Relaxed structures from a DFT study of the ligand transfer Cl* + H(Me2amd) → Me2amd* + HCl (Me2amd = N,N'-dimethylacetamidinate), which hands Me2amd to a top Cu atom (originally bonded to 3 Cl) on CuCl(110)

They can include metastable forms and reference structures, such as a clean host or a free molecule. Learned potentials proposed many of the starting structures, and made any amorphous part.

A slab (C4Cl39Cu40H9N2), relaxed in r2SCAN+rVV10 with the first 32 atoms held:
94
Lattice="13.0353 0 0 -4.3451 12.2898 0 0 0 27.5" pbc="T T F"
Cl 12.092 0.632 6
Cl 7.573 3.756 6.148
Cl -0.889 9.803 6.06
Cl 0.627 3.82 6.333
Cl 3.107 6.953 6.313
Cl 5.099 0.715 6.448
Cl 9.608 7.147 6.45
Cl 5.309 10.296 6.463
Cu 8.016 5.711 7.099
Cu 1.366 5.764 7.077
Cu 10.294 0.225 7.222
Cu 11.758 2.483 7.181
Cu 5.871 2.699 7.224
Cu 3.611 8.974 7.188
Cu -2.691 9.455 7.328
Cu -1.094 11.67 7.266
Cu 2.145 3.43 7.918
Cu 6.045 8.844 7.964
Cu 6.531 0.424 8.143
Cu -1.965 7.074 8.071
Cl 1.945 0.923 8.221
Cl 4.275 4.064 8.2
Cu 4.342 6.754 8.201
Cu 12.612 0.35 8.257
Cu 8.169 3.28 8.26
Cl 10.572 4.003 8.264
Cu -0.366 9.421 8.283
Cl 8.449 10.142 8.255
Cl 1.986 10.181 8.281
Cl 8.697 0.835 8.622
Cl 6.624 6.789 8.587
Cl 0.17 7.002 8.607
Cu 11.843 2.8 9.704
Cu 5.501 2.908 9.742
Cu 3.246 9.026 9.764
Cu -3.162 9.343 9.834
Cu -1.196 12.132 9.807
Cl 0.985 3.745 10.044
Cl 5.408 9.924 10.096
Cl 9.842 6.976 10.175
Cl 3.251 6.813 10.263
Cl 11.831 0.63 10.372
Cl 5.361 0.687 10.371
Cl 7.592 3.791 10.365
Cl -1.024 9.943 10.416
Cu 1.112 5.943 10.689
Cu 5.222 12.094 10.729
Cu 7.868 6.04 10.827
Cl 2.093 0.776 11.814
Cl 4.429 3.758 11.809
Cl 11.013 3.874 11.831
Cl 2.261 9.87 11.881
Cl 8.609 9.964 11.925
Cu 2.201 3.747 12.063
Cu 6.247 9.459 12.144
Cl -0.208 7.001 12.233
Cl 6.312 7.002 12.201
Cl 8.445 0.897 12.325
Cu 10.404 6.208 12.271
Cu 0.027 0.186 12.439
Cu 3.945 5.851 12.402
Cu 5.901 0.413 12.533
Cu 8.918 3.905 12.474
Cu 0.177 9.394 12.557
Cu -0.861 2.522 13.248
Cu 1.52 5.878 13.244
Cu 9.468 8.429 13.194
Cu 3.927 9.269 13.198
Cu 5.362 11.587 13.213
Cu 3.502 1.519 13.273
Cu 8.093 6.19 13.364
Cl 0.903 3.77 13.928
Cl -1.448 9.905 14.029
Cu -0.021 11.493 13.964
Cl 11.652 0.57 14.106
Cl 7.485 4.082 14.087
Cl 3.205 7.109 14.089
Cl 5.738 9.728 14.402
N 5.854 0.245 14.512
Cl 9.989 6.789 14.501
H 2.611 10.766 14.558
N 4.514 2.11 14.749
H 3.313 3.803 14.892
C 2.553 11.7 15.119
H 3.541 12.173 15.079
C 5.539 1.417 15.159
H 5.006 4.104 15.277
C 4.188 3.386 15.382
H 7.437 1.756 16.083
H 2.325 11.447 16.157
C 6.377 1.828 16.327
H 3.947 3.261 16.441
H 6.168 2.847 16.633
H 6.187 1.162 17.173

A slab (C4Cl39Cu40H9N2), relaxed in r2SCAN+rVV10 with the first 32 atoms held:
94
Lattice="13.0353 0 0 -4.3451 12.2898 0 0 0 27.5" pbc="T T F"
Cl 12.092 0.632 6
Cl 7.573 3.756 6.148
Cl -0.889 9.803 6.06
Cl 0.627 3.82 6.333
Cl 3.107 6.953 6.313
Cl 5.099 0.715 6.448
Cl 9.608 7.147 6.45
Cl 5.309 10.296 6.463
Cu 8.016 5.711 7.099
Cu 1.366 5.764 7.077
Cu 10.294 0.225 7.222
Cu 11.758 2.483 7.181
Cu 5.871 2.699 7.224
Cu 3.611 8.974 7.188
Cu -2.691 9.455 7.328
Cu -1.094 11.67 7.266
Cu 2.145 3.43 7.918
Cu 6.045 8.844 7.964
Cu 6.531 0.424 8.143
Cu -1.965 7.074 8.071
Cl 1.945 0.923 8.221
Cl 4.275 4.064 8.2
Cu 4.342 6.754 8.201
Cu 12.612 0.35 8.257
Cu 8.169 3.28 8.26
Cl 10.572 4.003 8.264
Cu -0.366 9.421 8.283
Cl 8.449 10.142 8.255
Cl 1.986 10.181 8.281
Cl 8.697 0.835 8.622
Cl 6.624 6.789 8.587
Cl 0.17 7.002 8.607
Cu 11.836 2.794 9.704
Cu 5.509 2.912 9.74
Cu 3.248 9.029 9.765
Cu -3.166 9.335 9.834
Cu -1.192 12.13 9.803
Cl 0.98 3.748 10.04
Cl 5.409 9.925 10.097
Cl 9.843 6.97 10.176
Cl 3.252 6.816 10.264
Cl 11.835 0.628 10.374
Cl 5.362 0.688 10.372
Cl 7.598 3.788 10.368
Cl -1.027 9.942 10.415
Cu 1.116 5.948 10.689
Cu 5.227 12.099 10.724
Cu 7.868 6.036 10.83
Cl 2.097 0.778 11.811
Cl 4.428 3.758 11.802
Cl 11.019 3.869 11.837
Cl 2.26 9.869 11.881
Cl 8.609 9.962 11.925
Cu 2.196 3.751 12.049
Cu 6.247 9.452 12.144
Cl -0.208 7 12.235
Cl 6.312 6.996 12.204
Cl 8.443 0.893 12.323
Cu 10.404 6.203 12.274
Cu 0.04 0.194 12.449
Cu 3.947 5.846 12.407
Cu 5.897 0.419 12.535
Cu 8.926 3.897 12.486
Cu 0.174 9.398 12.555
Cu 1.515 5.872 13.242
Cu 9.462 8.423 13.192
Cu 3.925 9.26 13.196
Cu 5.358 11.583 13.21
Cu 3.511 1.521 13.266
Cu -0.846 2.523 13.256
Cu 8.094 6.184 13.366
Cl 0.922 3.762 13.935
Cl -1.449 9.909 14.028
Cu -0.018 11.493 13.967
Cl 11.651 0.567 14.103
Cl 7.486 4.075 14.091
Cl 3.202 7.107 14.088
Cl 5.735 9.727 14.399
N 5.854 0.25 14.514
Cl 9.988 6.789 14.504
H 2.632 10.785 14.541
N 4.518 2.119 14.742
H 3.402 3.873 14.793
C 2.557 11.708 15.117
H 3.539 12.194 15.096
C 5.533 1.418 15.166
C 4.191 3.397 15.368
H 5.048 4.075 15.374
H 7.415 1.792 16.106
H 2.322 11.433 16.148
C 6.353 1.814 16.351
H 3.821 3.264 16.388
H 6.105 2.81 16.7
H 6.188 1.107 17.168

A slab (C4Cl39Cu40H9N2), relaxed in r2SCAN+rVV10 with the first 32 atoms held:
94
Lattice="13.0353 0 0 -4.3451 12.2898 0 0 0 27.5" pbc="T T F"
Cl 12.092 0.632 6
Cl 7.573 3.756 6.148
Cl -0.889 9.803 6.06
Cl 0.627 3.82 6.333
Cl 3.107 6.953 6.313
Cl 5.099 0.715 6.448
Cl 9.608 7.147 6.45
Cl 5.309 10.296 6.463
Cu 8.016 5.711 7.099
Cu 1.366 5.764 7.077
Cu 10.294 0.225 7.222
Cu 11.758 2.483 7.181
Cu 5.871 2.699 7.224
Cu 3.611 8.974 7.188
Cu -2.691 9.455 7.328
Cu -1.094 11.67 7.266
Cu 2.145 3.43 7.918
Cu 6.045 8.844 7.964
Cu 6.531 0.424 8.143
Cu -1.965 7.074 8.071
Cl 1.945 0.923 8.221
Cl 4.275 4.064 8.2
Cu 4.342 6.754 8.201
Cu 12.612 0.35 8.257
Cu 8.169 3.28 8.26
Cl 10.572 4.003 8.264
Cu -0.366 9.421 8.283
Cl 8.449 10.142 8.255
Cl 1.986 10.181 8.281
Cl 8.697 0.835 8.622
Cl 6.624 6.789 8.587
Cl 0.17 7.002 8.607
Cu 5.554 2.859 9.707
Cu 11.867 2.94 9.762
Cu 3.251 9.065 9.773
Cu -3.07 9.452 9.835
Cu -1.617 11.786 9.759
Cl 1.01 3.798 10.051
Cl 5.439 9.886 10.112
Cl 9.845 7.013 10.182
Cl 11.801 0.728 10.308
Cl 3.22 6.83 10.255
Cl 5.375 0.697 10.42
Cl 7.59 3.816 10.361
Cl -0.881 9.835 10.5
Cu 1.008 5.991 10.747
Cu 5.3 12.021 10.761
Cu 7.925 6.031 10.91
Cl 1.902 0.687 11.68
Cl 4.381 3.918 11.797
Cl 10.973 3.906 11.911
Cl 8.672 9.925 11.882
Cl 2.479 9.881 11.983
Cu 2.122 3.825 12.088
Cu 6.259 9.533 12.177
Cl 8.709 0.991 12.323
Cu 4.054 6.286 12.332
Cu 10.39 6.278 12.279
Cl -0.208 7.031 12.32
Cl 6.4 7.001 12.282
Cu 8.428 12.238 12.31
Cu 8.867 3.496 12.543
Cu 5.773 0.43 12.571
Cu 0.444 10.257 12.693
Cu 1.581 6.052 13.247
Cu 5.933 11.889 13.21
Cu 3.323 0.152 13.294
Cu 4.221 2.439 13.347
Cu -0.768 2.68 13.264
Cu 3.942 8.834 13.344
Cu -2.946 8.888 13.281
Cu 8.108 5.734 13.44
Cl 1.014 3.889 14.017
Cl 7.278 3.765 14.055
Cl -1.264 10.238 14.058
H 3.384 11.415 14.126
Cl 12.026 0.728 14.275
Cl 9.756 6.97 14.345
Cl 5.709 9.895 14.32
N 6.046 0.291 14.444
Cl 3.327 6.893 14.376
N 4.006 1.275 14.85
C 2.913 11.948 14.945
H 7.98 0.393 15.318
C 5.174 0.755 15.309
H 2.02 1.746 15.268
H 2.7 11.223 15.735
C 2.939 1.56 15.819
H 3.148 2.45 16.42
H 2.768 0.708 16.481
C 5.434 0.69 16.782
H 6.493 0.821 16.992
H 0.793 12.001 17.171
H 4.872 1.448 17.319

A slab (C4Cl39Cu40H9N2), relaxed in r2SCAN+rVV10 with the first 32 atoms held:
94
Lattice="13.0353 0 0 -4.3451 12.2898 0 0 0 27.5" pbc="T T F"
Cl 12.092 0.632 6
Cl 7.573 3.756 6.148
Cl -0.889 9.803 6.06
Cl 0.627 3.82 6.333
Cl 3.107 6.953 6.313
Cl 5.099 0.715 6.448
Cl 9.608 7.147 6.45
Cl 5.309 10.296 6.463
Cu 8.016 5.711 7.099
Cu 1.366 5.764 7.077
Cu 10.294 0.225 7.222
Cu 11.758 2.483 7.181
Cu 5.871 2.699 7.224
Cu 3.611 8.974 7.188
Cu -2.691 9.455 7.328
Cu -1.094 11.67 7.266
Cu 2.145 3.43 7.918
Cu 6.045 8.844 7.964
Cu 6.531 0.424 8.143
Cu -1.965 7.074 8.071
Cl 1.945 0.923 8.221
Cl 4.275 4.064 8.2
Cu 4.342 6.754 8.201
Cu 12.612 0.35 8.257
Cu 8.169 3.28 8.26
Cl 10.572 4.003 8.264
Cu -0.366 9.421 8.283
Cl 8.449 10.142 8.255
Cl 1.986 10.181 8.281
Cl 8.697 0.835 8.622
Cl 6.624 6.789 8.587
Cl 0.17 7.002 8.607
Cu 5.589 2.841 9.693
Cu 11.921 2.982 9.757
Cu 3.291 9.105 9.767
Cu -3.077 9.504 9.846
Cu -1.499 11.897 9.802
Cl 1.05 3.774 10.089
Cl 5.459 9.928 10.117
Cl 3.182 6.872 10.217
Cl 9.847 7.027 10.178
Cl 11.823 0.747 10.32
Cl 5.302 0.693 10.414
Cl 7.615 3.829 10.358
Cl -0.902 9.866 10.481
Cu 0.986 5.952 10.737
Cu 7.85 6.105 10.776
Cu 5.318 12.06 10.808
Cl 4.467 4.063 11.609
Cl 1.923 0.732 11.778
Cl 10.921 3.909 11.926
Cl 2.447 9.891 11.932
Cl 8.704 9.922 11.93
Cu 2.362 3.62 12.181
Cl 6.386 7.038 12.238
Cu 6.306 9.579 12.185
Cu 4.011 6.333 12.287
Cu 10.445 6.341 12.262
Cl -0.169 7.011 12.339
Cu 8.385 12.218 12.328
Cl 8.66 0.965 12.391
Cu 8.793 3.444 12.485
Cu 5.655 0.432 12.571
Cu 0.427 10.11 12.703
Cu 12.108 2.543 13.206
Cu 1.574 5.849 13.22
Cu 3.283 1.283 13.341
Cu 8.078 5.763 13.286
Cu 3.86 8.797 13.304
Cu 5.907 11.886 13.266
Cu 5.103 2.891 13.387
Cu -2.815 8.922 13.374
Cl 0.962 3.717 13.9
Cl 7.197 3.792 14.03
Cl -1.229 10.328 14.06
H 3.223 11.324 14.099
Cl 12.016 0.66 14.336
Cl 3.277 6.843 14.341
Cl 9.704 6.952 14.3
Cl 5.611 9.863 14.303
N 5.91 0.228 14.438
N 4.312 1.829 14.88
C 2.551 11.56 14.917
C 5.178 0.871 15.315
H 2.087 10.625 15.254
H 3.185 3.513 15.37
H 3.158 11.969 15.729
C 3.661 2.683 15.886
H 2.883 2.152 16.441
H 4.391 3.094 16.588
C 5.292 0.587 16.78
H 1.199 11.834 16.954
H 6.083 1.201 17.224
H 4.365 0.814 17.299
